Relaxed structures: P4/mbm V3B2(201) on Fm-3m Pt(100)

1 cell of V3B2(201) on 6 of Pt(100), with [010] along [011]; the film is strained by +0.9% and −2.3% in the plane and +0.4% along its normal. The learned potential PET-MAD placed the film on the substrate, for up to three pairs of terminations. DFT then relaxed up to 6 Å on each side of the interface, with the rest of the substrate held and the rest of the film rigid, and the same atoms of each slab alone.

The interface (24 B, 36 Pt and 36 V atoms), relaxed in r2SCAN+rVV10:
96
Lattice="5.5655 0 0 0 8.3482 0 0 0 35.84" pbc="T T F"
Pt 1.392 1.393 6.552
Pt 4.175 1.393 6.552
Pt 1.392 4.176 6.552
Pt 4.175 4.176 6.552
Pt 1.392 6.959 6.552
Pt 4.175 6.959 6.552
Pt 0 0 8.464
Pt 2.783 0 8.464
Pt 0 2.783 8.464
Pt 2.783 2.783 8.464
Pt 0 5.565 8.464
Pt 2.783 5.565 8.464
Pt 1.39 1.391 10.426
Pt 4.173 1.391 10.426
Pt 1.39 4.174 10.426
Pt 4.173 4.174 10.426
Pt 1.39 6.957 10.426
Pt 4.173 6.957 10.426
Pt 0.022 2.814 12.362
Pt 2.776 2.812 12.356
Pt 2.79 5.564 12.413
Pt 5.564 5.566 12.412
Pt 0.002 8.312 12.368
Pt 2.753 8.309 12.374
Pt 4.175 1.393 14.149
Pt 1.361 1.424 14.359
Pt 1.416 4.155 14.4
Pt 4.266 4.206 14.409
Pt 1.309 6.931 14.391
Pt 4.121 6.982 14.452
Pt 3.273 2.612 16.321
Pt 2.688 5.484 16.37
Pt 4.952 0.483 16.506
Pt 2.003 8.332 16.558
Pt 0.551 3.161 16.844
Pt 5.466 6.104 16.822
B 2.299 1.587 18.064
B 3.865 5.693 18.207
V 2.691 3.85 18.423
V 3.544 7.939 18.418
V 4.472 2.03 18.532
V 1.716 6.203 18.564
V 0.729 0.183 18.9
B 1.063 2.446 19.017
V 5.449 4.386 18.991
B 5.131 6.584 19.094
B 3.867 3.508 20.229
B 2.33 7.696 20.218
V 2.692 1.592 20.338
V 3.499 5.772 20.399
V 1.69 3.976 20.668
V 4.496 8.149 20.666
V 5.486 2.156 20.967
V 0.712 6.335 20.987
B 1.087 0.233 21.12
B 5.102 4.394 21.156
B 3.862 1.323 22.276
B 2.323 5.496 22.292
V 2.701 7.737 22.447
V 3.484 3.553 22.456
V 1.702 1.762 22.742
V 4.486 5.934 22.751
V 5.481 8.307 23.038
V 0.708 4.128 23.051
B 5.103 2.195 23.203
B 1.085 6.371 23.211
B 2.322 3.293 24.362
B 3.867 7.466 24.363
V 3.482 1.355 24.523
V 2.705 5.529 24.522
V 4.485 3.726 24.815
V 1.702 7.9 24.814
V 0.701 1.931 25.11
V 5.486 6.105 25.11
B 1.089 4.169 25.277
B 5.098 8.344 25.277
B 2.321 1.088 26.417
B 3.866 5.262 26.417
V 2.714 3.33 26.6
V 3.474 7.505 26.599
V 4.486 1.511 26.92
V 1.702 5.685 26.918
V 5.483 3.885 27.145
V 0.704 8.058 27.145
B 1.098 1.98 27.336
B 5.09 6.155 27.335
V 2.659 1.091 28.58
B 3.862 3.046 28.604
V 3.531 5.267 28.58
B 2.327 7.22 28.603
V 1.674 3.501 29.002
V 4.515 7.674 29.003
V 0.641 5.865 29.15
V 5.546 1.69 29.151
B 5.139 3.944 29.348
B 1.052 8.119 29.349

The strained slab of P4/mbm V3B2(201) alone (24 B and 36 V atoms), relaxed in r2SCAN+rVV10:
60
Lattice="5.5655 0 0 0 8.3482 0 0 0 25.6" pbc="T T F"
B 2.321 1.545 7.215
B 3.868 5.719 7.214
V 2.768 3.821 7.406
V 3.421 7.995 7.406
V 4.457 2.007 7.562
V 1.732 6.181 7.562
B 1.074 2.469 7.946
B 5.115 6.643 7.946
V 0.733 0.224 7.999
V 5.456 4.398 7.999
B 3.877 3.52 9.237
B 2.312 7.694 9.238
V 2.697 1.611 9.418
V 3.492 5.785 9.418
V 1.708 3.985 9.658
V 4.481 8.159 9.658
V 5.494 2.168 9.97
V 0.695 6.342 9.97
B 1.081 0.235 10.159
B 5.108 4.409 10.159
B 3.872 1.328 11.301
B 2.317 5.502 11.301
V 3.489 3.567 11.461
V 2.7 7.741 11.461
V 1.705 1.77 11.763
V 4.484 5.944 11.763
V 0.71 4.138 12.058
V 5.479 8.312 12.059
B 5.106 2.205 12.219
B 1.083 6.379 12.219
B 2.322 3.301 13.376
B 3.868 7.474 13.378
V 3.483 1.364 13.537
V 2.706 5.537 13.537
V 4.486 3.735 13.83
V 1.703 7.909 13.829
V 0.702 1.94 14.124
V 5.486 6.114 14.125
B 5.099 0.004 14.291
B 1.09 4.178 14.291
B 2.322 1.097 15.431
B 3.867 5.27 15.432
V 2.715 3.339 15.614
V 3.475 7.514 15.614
V 4.486 1.52 15.934
V 1.703 5.694 15.933
V 5.484 3.893 16.16
V 0.705 8.067 16.159
B 5.091 6.163 16.349
B 1.099 1.988 16.35
V 2.659 1.099 17.594
B 3.862 3.055 17.618
V 3.531 5.275 17.594
B 2.328 7.229 17.618
V 1.674 3.51 18.016
V 4.516 7.683 18.017
V 5.546 1.699 18.165
V 0.642 5.874 18.164
B 5.139 3.952 18.363
B 1.053 8.128 18.363
